Relaxed structures from a DFT study of F on O's site in a stack of amorphous HfO2 between TiN(001) electrodes

They can include metastable forms and reference structures, such as a clean host or a free molecule. Learned potentials proposed many of the starting structures, and made any amorphous part.

A periodic cell (Hf53N65O106Ti65), relaxed in r2SCAN:
289
Lattice="10.79 0 0 0 10.79 0 -0.3902 -0.1193 27.2244" pbc="T T T"
Ti 2.41 0.709 0.039
N 4.487 1.159 0.048
Ti 5.705 5.718 0.028
N 1.157 6.937 0.031
Ti 3.247 7.341 0.043
N 0.33 0.312 0.058
Ti 6.547 1.677 0.067
N 8.635 1.99 0.065
Ti 10.699 2.312 0.085
Ti 8.171 4.067 0.059
Ti 1.628 4.924 0.053
N 7.782 6.15 0.05
Ti 9.859 6.554 0.083
Ti 7.325 8.138 0.06
Ti 0.761 9.036 0.097
Ti 4.872 9.878 0.076
Ti 9.082 10.772 0.11
N 2.413 0.737 2.128
Ti 4.489 1.152 2.125
N 6.557 1.58 2.139
Ti 8.636 1.988 2.146
N 10.714 2.394 2.128
Ti 2.012 2.801 2.095
N 4.069 3.232 2.089
Ti 6.135 3.637 2.095
N 8.213 4.063 2.132
Ti 10.303 4.476 2.09
N 1.585 4.878 2.108
Ti 3.638 5.306 2.092
N 5.722 5.719 2.093
Ti 7.796 6.141 2.139
N 9.874 6.547 2.14
Ti 1.164 6.945 2.141
N 3.241 7.373 2.11
Ti 5.325 7.798 2.13
N 7.382 8.215 2.12
Ti 9.454 8.617 2.08
N 0.751 9.036 2.149
Ti 2.83 9.453 2.055
N 4.895 9.871 2.137
Ti 6.957 10.31 2.073
Ti 0.335 0.334 2.16
N 9.05 10.71 2.15
N 4.488 1.159 4.247
Ti 10.713 2.399 4.232
N 2 2.815 4.221
Ti 4.071 3.236 4.221
N 6.144 3.647 4.219
Ti 8.222 4.059 4.234
N 10.301 4.476 4.226
Ti 1.595 4.888 4.204
N 3.656 5.304 4.224
Ti 5.721 5.721 4.22
N 7.811 6.138 4.237
N 1.17 6.966 4.226
Ti 3.241 7.393 4.224
N 5.323 7.798 4.217
Ti 7.404 8.227 4.24
N 9.471 8.628 4.242
Ti 0.756 9.052 4.238
N 2.834 9.459 4.236
Ti 4.904 9.869 4.239
N 6.98 10.288 4.238
N 0.342 0.327 4.266
Ti 2.419 0.729 4.261
Ti 6.569 1.563 4.259
N 8.639 1.986 4.263
Ti 9.885 6.556 4.253
Ti 9.054 10.697 4.277
Ti 1.989 2.818 6.343
N 4.074 3.231 6.336
Ti 6.152 3.638 6.331
N 8.23 4.055 6.34
Ti 10.318 4.481 6.34
N 5.739 5.721 6.309
Ti 1.159 6.97 6.305
N 3.253 7.385 6.314
Ti 5.347 7.809 6.302
N 7.416 8.213 6.342
N 0.761 9.05 6.347
Ti 0.346 0.34 6.375
N 2.413 0.762 6.361
Ti 4.488 1.183 6.39
N 6.571 1.569 6.354
Ti 8.638 1.995 6.39
N -0.075 2.405 6.378
N 1.589 4.895 6.367
Ti 3.672 5.284 6.367
Ti 7.817 6.121 6.354
N 9.894 6.548 6.355
Ti 9.497 8.623 6.384
Ti 2.83 9.477 6.413
N 4.914 9.882 6.352
Ti 6.989 10.282 6.388
N 9.062 10.703 6.387
Ti 3.264 7.354 8.286
Ti 2.396 0.787 8.419
Ti 6.554 1.551 8.407
N 1.993 2.843 8.45
Ti 4.066 3.305 8.408
N 6.15 3.644 8.384
Ti 8.218 4.013 8.395
N 10.314 4.48 8.444
Ti 5.723 5.743 8.368
Ti 9.981 6.525 8.429
N 1.192 6.987 8.406
N 5.336 7.806 8.404
Ti 7.409 8.238 8.398
Ti 0.759 9.015 8.398
Ti 4.972 9.82 8.399
Ti -0.038 2.475 8.485
Ti 1.554 4.912 8.513
N 7.824 6.119 8.479
N 2.868 9.428 8.545
Ti 9.062 10.688 8.459
N 0.366 0.344 8.556
N 4.479 1.191 8.568
N 8.609 1.976 8.617
N 3.663 5.35 8.558
N 9.524 8.621 8.551
N 6.992 10.255 8.568
O 5.736 5.764 10.417
O 10.53 2.304 10.479
O 8.174 4.036 10.544
O 7.665 8.163 10.485
O 0.81 9.218 10.506
O 2.506 0.589 10.617
O 6.573 1.314 10.591
O 4.1 3.353 10.591
O 1.708 5.253 10.553
Hf 7.699 5.996 10.612
O 9.83 6.507 10.573
O 4.843 10.06 10.643
O 9.07 10.672 10.638
Hf 2.902 9.255 10.675
Hf 4.496 1.443 10.781
Hf 3.779 5.338 10.812
Hf 8.503 2.127 10.926
Hf 0.433 0.558 11.153
O 3.484 7.407 11.187
Hf 9.748 8.517 11.164
Hf 6.822 9.9 11.274
Hf 0.531 5.57 12.161
O 5.779 8.524 12.575
O 8.394 9.082 12.646
O 9.493 1.676 12.735
O 7.653 6.195 12.659
O -0.064 9.997 12.718
O 1.313 1.386 12.771
O 10.509 7.448 12.765
O 2.618 9.312 12.823
O 7.031 0.29 12.935
O 4.33 1.586 12.859
O 4.304 5.5 12.864
O 6.622 3.358 12.961
O 1.615 4.07 12.97
O 9.841 4.401 12.985
Hf 4.04 7.565 13.312
O 1.853 6.619 13.521
Hf 2.802 0.592 13.834
Hf 7.91 4.564 13.826
Hf 7.287 7.822 13.825
Hf 9.05 -0.017 13.862
Hf 0.361 2.901 13.906
Hf 4.862 3.763 13.88
Hf 0.925 8.553 14.01
Hf 6.067 0.598 14.702
O 5.569 7.225 14.711
O 4.407 10.184 14.687
O 2.236 2.105 15.002
O 7.473 9.459 15.039
O 7.923 1.228 15.142
O 6.186 4.712 15.074
O 10.103 9.411 15.139
O 2.975 7.847 15.172
O 1.829 10.138 15.222
O 10.487 1.31 15.309
O 5.015 2.217 15.278
O 8.183 6.431 15.298
O 8.901 3.796 15.388
O 0.557 4.542 15.428
O 3.525 4.466 15.467
Hf 2.068 5.872 15.501
O 0.345 7.021 16.098
Hf 6.204 6.262 16.45
Hf 9.75 5.385 16.469
Hf 3.76 9.398 16.461
Hf 8.967 2.195 16.632
Hf 3.421 2.62 16.582
Hf 0.347 10.499 16.594
O 6.069 10.635 16.729
Hf 7.843 9.588 17.042
O 4.833 7.766 17.119
O 3.39 0.645 17.166
O 9.247 0.281 17.331
O 7.283 2.361 17.626
O 2.278 6.294 17.595
O 10.155 3.553 17.663
O 7.669 5.223 17.672
O 1.941 9.249 17.699
O 5.047 5.259 17.853
O 7.243 7.778 17.857
O 0.982 1.049 18.018
O 2.285 3.586 17.989
O 10.113 9.016 17.983
O 4.853 2.602 18.06
Hf 0.791 7.557 18.271
O 10.033 6.229 18.354
Hf 5.805 0.846 18.614
O 4.426 9.789 18.55
Hf 6.383 3.833 18.677
O 7.448 10.423 18.879
Hf 2.607 0.044 19.042
Hf 3.278 5.175 18.96
Hf 0.643 2.807 19.099
Hf 5.329 8.03 19.102
Hf 8.302 6.471 19.428
Hf 9.499 10.311 19.584
O 9.666 1.552 19.681
O 6.763 2.11 20.036
O 3.796 6.992 19.973
O 6.383 6.582 20.13
O 0.65 10.121 20.128
O 4.396 0.972 20.191
O 7.656 4.5 20.207
O 1.167 7 20.25
O 8.586 8.467 20.186
O 4.697 4.2 20.25
O 1.93 1.617 20.385
O 2.071 4.311 20.429
O 10.331 3.747 20.552
O 5.9 9.25 20.66
Hf 8.495 2.739 20.822
O 2.997 9.618 20.771
O 9.356 6.245 21.2
Hf 3.412 2.834 21.479
Hf 0.426 5.331 21.455
Hf 5.702 5.364 21.701
Hf 2.72 7.629 21.736
Hf 1.474 -0.014 21.846
Hf 4.674 10.411 21.806
O 9.017 10.626 21.775
Hf 7.619 9.06 21.855
O 3.262 0.952 22.548
O 4.944 3.507 22.713
O 4.125 6.175 22.667
O 6.618 7.241 22.681
O 8.378 2.366 22.752
O 1.668 6.228 22.792
O 4.182 8.669 22.816
O 1.636 9.103 22.916
O 0.506 1.23 23.04
O 2.208 3.533 22.959
O 7.069 4.779 23.01
O 6.394 10.373 22.957
O 10.065 4.797 23.108
Hf 8.535 6.184 23.065
O 8.972 8.198 23.099
Hf 9.407 1.012 23.587
Hf 2.947 5.226 24.283
Hf 5.158 7.558 24.304
Hf 5.935 3.599 24.6
Hf 1.717 2.384 24.67
Hf 2.324 9.268 24.937
O 8.557 10.521 24.945
O 5.115 5.558 24.984
O 3.061 7.245 24.995
O 6.121 1.621 25.073
O 10.342 2.308 25.06
O 3.605 3.313 25.102
Hf 9.85 4.326 25.099
O 9.254 6.394 25.052
O 6.936 8.289 25.126
Hf 9.207 8.477 25.11
O 4.54 9.544 25.138
Hf 6.388 10.45 25.068
O 2.124 0.499 25.151
O 7.863 3.902 25.238
O 1.193 4.568 25.152
O 0.339 8.932 25.222
N 1.612 2.641 27.067
N 5.735 3.566 27.063
N 2.436 9.298 27.121
Ti 3.684 3.096 27.204
N 9.909 4.342 27.208
N 3.249 5.186 27.186
N 4.925 7.659 27.196
N 9.044 8.526 27.215
N 6.571 10.216 27.182

A periodic cell (FHf53N65O105Ti65, net moment 0.6 μB), relaxed in HSE06:
289
Lattice="10.79 0 0 0 10.79 0 -0.3902 -0.1193 27.2244" pbc="T T T"
Ti 4.093 3.237 0.023
N 10.294 4.47 0.021
N 5.313 7.796 0.018
N 9.398 8.671 0.011
N 0.327 0.322 0.081
Ti 2.379 0.709 0.067
N 4.486 1.163 0.091
Ti 6.562 1.697 0.085
N 8.621 1.995 0.093
Ti 10.689 2.279 0.138
Ti 8.13 4.116 0.106
Ti 1.66 4.923 0.097
Ti 5.656 5.721 0.071
N 7.783 6.166 0.072
Ti 9.885 6.617 0.075
N 1.146 6.947 0.065
Ti 3.234 7.364 0.075
Ti 7.337 8.108 0.097
Ti 0.703 9.084 0.128
Ti 4.897 9.906 0.107
Ti 9.08 10.76 0.145
Ti 2.842 9.452 2.039
N 2.402 0.75 2.143
N 10.703 2.412 2.14
Ti 1.982 2.818 2.114
N 4.061 3.248 2.097
Ti 6.148 3.61 2.1
N 8.211 4.071 2.145
Ti 10.295 4.52 2.107
N 1.58 4.883 2.121
Ti 3.614 5.346 2.073
N 5.723 5.73 2.11
N 3.236 7.379 2.13
N 7.378 8.226 2.131
Ti 9.469 8.591 2.061
Ti 6.913 10.351 2.067
Ti 0.328 0.351 2.2
Ti 4.498 1.124 2.151
N 6.56 1.589 2.164
Ti 8.649 2.034 2.155
Ti 7.81 6.128 2.162
N 9.868 6.562 2.159
Ti 1.148 6.93 2.175
Ti 5.323 7.844 2.175
N 0.755 9.047 2.168
N 4.88 9.875 2.161
N 9.051 10.722 2.162
N 4.487 1.167 4.244
Ti 10.705 2.368 4.195
N 2.007 2.82 4.231
Ti 4.086 3.273 4.187
N 6.144 3.65 4.23
Ti 8.189 4.078 4.199
N 10.297 4.49 4.226
Ti 1.635 4.883 4.173
N 3.647 5.311 4.227
Ti 5.679 5.744 4.222
N 7.811 6.149 4.242
N 1.167 6.981 4.225
Ti 3.256 7.393 4.228
N 5.323 7.808 4.211
N 9.469 8.636 4.249
Ti 0.75 9.106 4.216
N 2.833 9.47 4.237
Ti 4.891 9.844 4.242
N 6.974 10.294 4.238
N 0.346 0.338 4.272
Ti 2.397 0.736 4.283
Ti 6.592 1.543 4.296
N 8.631 1.995 4.266
Ti 9.886 6.601 4.303
Ti 7.385 8.242 4.257
Ti 9.079 10.695 4.309
N 2.412 0.783 6.345
N 6.577 1.583 6.336
Ti 2.004 2.823 6.322
N 4.074 3.233 6.313
Ti 6.132 3.623 6.323
N 8.226 4.07 6.324
Ti 10.337 4.526 6.32
N 5.741 5.727 6.296
Ti 7.85 6.1 6.348
N 9.891 6.545 6.347
Ti 1.127 6.968 6.27
N 3.253 7.387 6.301
Ti 5.36 7.823 6.259
N 7.423 8.217 6.34
N 0.754 9.06 6.331
N 4.919 9.891 6.342
Ti 0.329 0.343 6.352
Ti 4.513 1.214 6.38
Ti 8.602 2.049 6.414
N -0.078 2.413 6.376
N 1.589 4.897 6.35
Ti 3.662 5.25 6.405
Ti 9.515 8.587 6.4
Ti 2.818 9.503 6.432
Ti 6.988 10.311 6.394
N 9.055 10.714 6.378
Ti 3.275 7.363 8.229
Ti 5.707 5.766 8.337
Ti 2.368 0.781 8.372
Ti 6.571 1.516 8.365
N 1.995 2.858 8.414
Ti 4.062 3.355 8.393
N 6.15 3.653 8.355
Ti 8.217 4.006 8.388
N 10.311 4.486 8.412
Ti 9.989 6.538 8.372
N 1.198 6.993 8.379
N 5.335 7.815 8.387
Ti 7.357 8.264 8.362
Ti 0.819 9.022 8.379
Ti 4.938 9.792 8.369
Ti 9.114 10.701 8.415
N 0.377 0.348 8.533
N 4.473 1.192 8.539
Ti -0.044 2.498 8.464
Ti 1.575 4.903 8.475
N 7.824 6.14 8.452
N 2.879 9.433 8.528
N 8.617 1.968 8.602
N 3.651 5.377 8.551
N 9.54 8.631 8.564
N 6.983 10.257 8.564
O 5.74 5.784 10.397
O 7.648 8.169 10.447
O 10.545 2.311 10.452
O 8.183 4.043 10.532
O 0.82 9.246 10.48
O 2.514 0.596 10.606
O 6.581 1.311 10.586
O 4.099 3.374 10.561
O 1.693 5.247 10.593
Hf 7.694 5.995 10.566
O 9.84 6.504 10.557
Hf 2.913 9.262 10.639
O 4.846 10.071 10.635
O 9.084 10.688 10.615
Hf 4.504 1.463 10.72
Hf 3.779 5.362 10.751
Hf 8.515 2.127 10.858
Hf 9.726 8.567 11.042
Hf 0.464 0.582 11.13
O 3.483 7.42 11.236
Hf 6.815 9.91 11.245
Hf 0.435 5.678 12.083
O 7.714 6.187 12.637
O 5.799 8.504 12.566
O 8.408 9.082 12.597
O 9.466 1.703 12.743
O 10.544 7.535 12.65
O -0.051 10.06 12.69
O 1.304 1.461 12.763
O 4.307 1.624 12.819
O 2.623 9.353 12.801
O 7.016 0.257 12.941
F 1.628 4.04 12.937
O 4.271 5.478 12.854
O 6.638 3.39 12.954
O 9.918 4.414 12.974
Hf 4.076 7.545 13.287
O 1.761 6.574 13.535
Hf 9.049 -0.036 13.828
Hf 2.816 0.623 13.807
Hf 7.943 4.567 13.826
Hf 7.316 7.811 13.791
Hf 4.897 3.768 13.875
Hf 0.964 8.604 13.92
Hf 0.277 2.822 13.987
Hf 6.072 0.581 14.708
O 5.612 7.19 14.686
O 4.405 10.192 14.671
O 2.205 2.124 14.986
O 7.536 9.419 15.04
O 7.926 1.206 15.129
O 6.226 4.68 15.085
O 2.982 7.833 15.125
O 10.174 9.384 15.084
O 4.984 2.193 15.247
O 1.856 10.151 15.208
O 10.485 1.295 15.277
O 8.996 3.714 15.32
O 8.216 6.365 15.272
O 0.6 4.513 15.377
O 3.525 4.466 15.458
Hf 2.072 5.891 15.53
O 0.338 6.931 16.196
Hf 6.226 6.247 16.448
Hf 3.761 9.391 16.448
Hf 9.772 5.321 16.489
Hf 8.943 2.15 16.64
Hf 3.407 2.619 16.575
Hf 0.363 10.44 16.596
O 6.071 10.601 16.711
O 4.854 7.762 17.092
Hf 7.835 9.557 17.058
O 3.415 0.638 17.171
O 9.259 0.237 17.269
O 7.261 2.351 17.603
O 10.159 3.513 17.64
O 2.31 6.292 17.625
O 7.681 5.193 17.657
O 1.929 9.229 17.678
O 5.062 5.277 17.875
O 7.247 7.741 17.861
O 0.994 1.021 18
O 4.846 2.612 18.044
O 2.278 3.575 17.997
O 10.114 8.991 17.995
Hf 0.781 7.514 18.29
O 10.033 6.175 18.387
O 4.413 9.746 18.531
Hf 5.792 0.84 18.59
Hf 6.378 3.828 18.685
O 7.455 10.425 18.86
Hf 2.614 0.02 19.045
Hf 3.286 5.15 18.991
Hf 0.649 2.768 19.105
Hf 5.318 7.989 19.1
Hf 8.305 6.446 19.449
O 9.658 1.532 19.64
Hf 9.496 10.283 19.627
O 6.756 2.102 20.008
O 3.8 6.964 20
O 6.385 6.55 20.14
O 0.648 10.118 20.146
O 4.4 0.926 20.155
O 7.682 4.471 20.187
O 8.576 8.444 20.196
O 4.703 4.188 20.27
O 1.167 6.964 20.271
O 1.937 1.599 20.381
O 2.079 4.287 20.456
O 10.345 3.708 20.562
O 5.907 9.222 20.644
Hf 8.498 2.712 20.805
O 2.991 9.596 20.771
O 9.349 6.219 21.225
Hf 3.396 2.835 21.53
Hf 0.419 5.304 21.486
Hf 5.683 5.366 21.737
Hf 2.712 7.617 21.768
Hf 4.681 10.379 21.788
O 8.994 10.61 21.753
Hf 1.491 -0.025 21.866
Hf 7.609 9.039 21.876
O 3.281 0.935 22.526
O 8.389 2.348 22.73
O 4.924 3.525 22.744
O 4.111 6.172 22.704
O 6.613 7.221 22.699
O 1.663 6.209 22.812
O 4.203 8.651 22.803
O 1.662 9.099 22.939
O 2.2 3.514 23.007
O 7.062 4.767 23.022
O 6.38 10.346 22.966
O 0.5 1.185 23.067
O 10.06 4.795 23.142
Hf 8.529 6.17 23.092
O 8.957 8.184 23.119
Hf 9.409 1.025 23.62
Hf 2.939 5.234 24.33
Hf 5.143 7.568 24.325
Hf 5.929 3.612 24.642
Hf 1.708 2.402 24.749
O 8.542 10.523 24.943
O 5.11 5.571 25.008
O 3.06 7.254 25.016
Hf 2.307 9.275 25.003
O 6.12 1.631 25.098
O 10.328 2.318 25.079
O 3.6 3.326 25.144
O 9.254 6.395 25.078
Hf 9.193 8.476 25.137
Hf 6.375 10.455 25.098
O 2.121 0.515 25.193
Hf 9.842 4.341 25.154
O 1.182 4.574 25.191
O 6.917 8.294 25.156
O 4.526 9.543 25.156
O 7.854 3.924 25.275
O 0.323 8.954 25.25
N 1.613 2.646 27.085
N 5.726 3.58 27.081
N 2.432 9.316 27.15
N 3.24 5.202 27.178
N 6.572 10.228 27.205

A periodic cell (Hf53N65O106Ti65), relaxed in HSE06:
289
Lattice="10.79 0 0 0 10.79 0 -0.3902 -0.1193 27.2244" pbc="T T T"
Ti 4.093 3.231 0.01
N 10.296 4.468 0.015
N 5.315 7.792 0.019
N 9.403 8.665 0.01
N 0.328 0.317 0.078
Ti 2.385 0.703 0.06
N 4.487 1.16 0.091
Ti 6.561 1.699 0.082
N 8.622 1.993 0.095
Ti 10.693 2.278 0.131
Ti 8.132 4.101 0.089
Ti 1.662 4.918 0.092
Ti 5.661 5.715 0.072
N 7.785 6.162 0.085
Ti 9.88 6.61 0.08
N 1.149 6.943 0.061
Ti 3.231 7.365 0.068
Ti 7.343 8.112 0.086
Ti 0.707 9.077 0.125
Ti 4.897 9.897 0.103
Ti 9.081 10.753 0.138
Ti 2.845 9.447 2.034
N 2.402 0.746 2.138
N 10.705 2.407 2.134
Ti 1.986 2.817 2.109
N 4.062 3.243 2.095
Ti 6.152 3.606 2.087
N 8.21 4.07 2.141
Ti 10.291 4.506 2.105
N 1.58 4.877 2.114
Ti 3.618 5.339 2.079
N 5.726 5.725 2.109
N 3.238 7.371 2.125
N 7.379 8.218 2.126
Ti 9.463 8.59 2.061
Ti 6.913 10.346 2.067
Ti 0.331 0.352 2.196
Ti 4.495 1.12 2.151
N 6.559 1.583 2.16
Ti 8.651 2.021 2.157
Ti 7.818 6.127 2.17
N 9.87 6.555 2.156
Ti 1.147 6.92 2.17
Ti 5.327 7.838 2.171
N 0.756 9.043 2.163
N 4.88 9.871 2.157
N 9.052 10.718 2.156
N 4.485 1.159 4.238
Ti 10.711 2.364 4.186
N 2.006 2.815 4.225
Ti 4.086 3.268 4.204
N 6.144 3.644 4.225
Ti 8.189 4.063 4.221
N 10.298 4.483 4.223
Ti 1.631 4.88 4.165
N 3.647 5.306 4.221
Ti 5.683 5.739 4.213
N 7.809 6.145 4.234
N 1.168 6.976 4.223
Ti 3.256 7.392 4.228
N 5.322 7.801 4.208
N 9.467 8.63 4.243
Ti 0.754 9.097 4.209
N 2.833 9.462 4.233
Ti 4.888 9.835 4.237
N 6.974 10.288 4.233
N 0.347 0.331 4.266
Ti 2.396 0.725 4.28
Ti 6.584 1.536 4.293
N 8.633 1.987 4.258
Ti 9.883 6.597 4.294
Ti 7.38 8.242 4.262
Ti 9.084 10.686 4.305
Ti 0.324 0.336 6.343
N 2.41 0.776 6.342
N 6.576 1.576 6.332
Ti 2.005 2.819 6.32
N 4.071 3.224 6.31
Ti 6.126 3.613 6.321
N 8.226 4.06 6.325
Ti 10.341 4.521 6.313
N 1.589 4.891 6.349
N 5.738 5.721 6.296
Ti 7.851 6.093 6.332
N 9.89 6.539 6.347
Ti 1.125 6.958 6.267
N 3.251 7.381 6.3
Ti 5.356 7.816 6.256
N 7.422 8.21 6.341
N 0.753 9.053 6.327
N 4.917 9.882 6.34
Ti 4.515 1.203 6.368
Ti 8.6 2.033 6.385
N -0.079 2.405 6.37
Ti 3.656 5.246 6.38
Ti 9.517 8.581 6.388
Ti 2.815 9.496 6.429
Ti 6.988 10.309 6.385
N 9.055 10.706 6.375
Ti 3.277 7.352 8.23
N 6.15 3.646 8.349
Ti 5.715 5.759 8.337
Ti 2.365 0.768 8.373
Ti 6.568 1.503 8.359
N 1.99 2.852 8.407
Ti 4.062 3.347 8.378
Ti 8.208 4.003 8.369
N 10.312 4.478 8.406
Ti 9.976 6.541 8.383
N 1.191 6.989 8.364
N 5.332 7.809 8.379
Ti 7.359 8.256 8.364
Ti 0.814 9.017 8.379
Ti 4.931 9.786 8.371
Ti 9.115 10.683 8.415
N 0.373 0.339 8.512
N 4.471 1.187 8.531
Ti -0.04 2.49 8.465
Ti 1.562 4.896 8.499
N 3.655 5.366 8.54
N 7.82 6.124 8.454
N 9.533 8.627 8.539
N 2.876 9.418 8.533
N 6.979 10.247 8.545
N 8.61 1.967 8.586
O 10.543 2.302 10.429
O 5.736 5.772 10.374
O 7.65 8.164 10.446
O 4.102 3.364 10.538
O 8.173 4.029 10.495
O 1.704 5.256 10.523
O 9.813 6.507 10.531
O 0.812 9.239 10.476
O 2.504 0.594 10.581
O 6.575 1.306 10.571
Hf 7.704 5.989 10.588
O 4.842 10.065 10.618
O 9.077 10.675 10.593
Hf 4.495 1.453 10.735
Hf 2.905 9.259 10.655
Hf 3.781 5.349 10.782
Hf 8.511 2.112 10.861
Hf 9.74 8.526 11.098
Hf 0.442 0.571 11.154
O 3.48 7.412 11.21
Hf 6.816 9.899 11.262
Hf 0.527 5.574 12.14
O 7.666 6.205 12.641
O 5.785 8.521 12.569
O 8.402 9.079 12.61
O 9.505 1.651 12.673
O 10.545 7.47 12.688
O -0.064 10.006 12.684
O 1.326 1.385 12.771
O 4.31 1.602 12.808
O 4.297 5.496 12.845
O 2.63 9.334 12.807
O 7.025 0.268 12.935
O 1.603 4.075 12.943
O 6.616 3.401 12.962
O 9.84 4.409 12.981
Hf 4.05 7.556 13.306
O 1.831 6.619 13.535
Hf 9.064 -0.015 13.842
Hf 2.828 0.615 13.838
Hf 7.913 4.587 13.839
Hf 7.298 7.829 13.809
Hf 0.374 2.913 13.902
Hf 4.866 3.773 13.881
Hf 0.945 8.586 13.939
Hf 6.087 0.581 14.714
O 5.588 7.223 14.701
O 4.414 10.188 14.691
O 2.231 2.118 15.002
O 7.517 9.458 15.042
O 7.932 1.252 15.102
O 6.183 4.705 15.09
O 10.151 9.393 15.099
O 4.988 2.192 15.243
O 2.984 7.839 15.164
O 1.849 10.14 15.212
O 10.484 1.294 15.282
O 8.177 6.419 15.289
O 8.911 3.793 15.387
O 0.562 4.534 15.425
O 3.521 4.469 15.475
Hf 2.06 5.88 15.518
O 0.337 6.969 16.179
Hf 6.21 6.26 16.45
Hf 9.754 5.352 16.503
Hf 3.75 9.39 16.457
Hf 8.965 2.178 16.613
Hf 3.421 2.619 16.584
Hf 0.354 10.484 16.578
O 6.096 10.634 16.73
O 4.846 7.767 17.115
Hf 7.847 9.571 17.062
O 3.393 0.64 17.169
O 9.248 0.262 17.286
O 7.293 2.358 17.623
O 2.294 6.287 17.62
O 10.158 3.529 17.66
O 7.674 5.222 17.674
O 1.935 9.24 17.695
O 5.057 5.269 17.878
O 7.24 7.765 17.879
O 0.982 1.029 18.022
O 4.868 2.599 18.046
O 2.294 3.569 18.012
O 10.111 9.011 17.994
Hf 0.784 7.535 18.275
O 10.031 6.204 18.394
O 4.425 9.773 18.542
Hf 5.818 0.845 18.614
Hf 6.389 3.83 18.679
O 7.468 10.424 18.88
Hf 2.612 0.031 19.044
Hf 3.284 5.163 18.984
Hf 0.646 2.782 19.107
Hf 5.325 8.014 19.108
Hf 8.299 6.464 19.448
Hf 9.507 10.295 19.616
O 9.67 1.538 19.687
O 6.768 2.113 20.027
O 3.802 6.978 19.998
O 4.406 0.952 20.18
O 7.666 4.493 20.2
O 6.383 6.577 20.153
O 8.589 8.459 20.207
O 0.656 10.117 20.151
O 4.7 4.191 20.271
O 1.171 6.979 20.269
O 1.938 1.607 20.392
O 2.079 4.3 20.457
O 10.341 3.735 20.56
O 5.911 9.244 20.658
Hf 8.504 2.736 20.817
O 3 9.61 20.779
O 9.346 6.231 21.228
Hf 3.404 2.835 21.51
Hf 0.422 5.326 21.473
Hf 5.69 5.366 21.726
Hf 2.718 7.626 21.757
Hf 4.681 10.396 21.8
O 9.011 10.609 21.788
Hf 1.492 -0.017 21.864
Hf 7.615 9.046 21.877
O 3.278 0.944 22.542
O 8.399 2.357 22.741
O 4.927 3.527 22.744
O 4.12 6.179 22.698
O 6.617 7.23 22.707
O 1.67 6.217 22.807
O 4.197 8.661 22.815
O 1.659 9.105 22.939
O 2.21 3.519 23.002
O 7.062 4.77 23.025
O 6.386 10.353 22.978
O 0.51 1.197 23.076
O 10.066 4.804 23.141
Hf 8.53 6.174 23.09
O 8.961 8.185 23.126
Hf 9.41 1.009 23.604
Hf 2.942 5.228 24.308
Hf 5.145 7.565 24.319
Hf 5.927 3.613 24.631
Hf 1.708 2.395 24.724
O 5.109 5.567 25.007
O 3.061 7.25 25.018
Hf 2.313 9.271 24.985
O 8.548 10.524 24.957
O 6.121 1.631 25.1
O 10.334 2.315 25.083
O 3.602 3.322 25.144
Hf 9.848 4.333 25.142
O 9.254 6.393 25.082
Hf 9.198 8.474 25.135
Hf 6.378 10.456 25.097
O 2.124 0.511 25.194
O 1.189 4.567 25.188
O 6.92 8.292 25.163
O 4.531 9.542 25.163
O 7.856 3.922 25.275
O 0.329 8.949 25.251
N 1.615 2.641 27.088
N 5.725 3.579 27.076
N 2.433 9.31 27.143
N 3.242 5.197 27.189
N 6.575 10.224 27.208
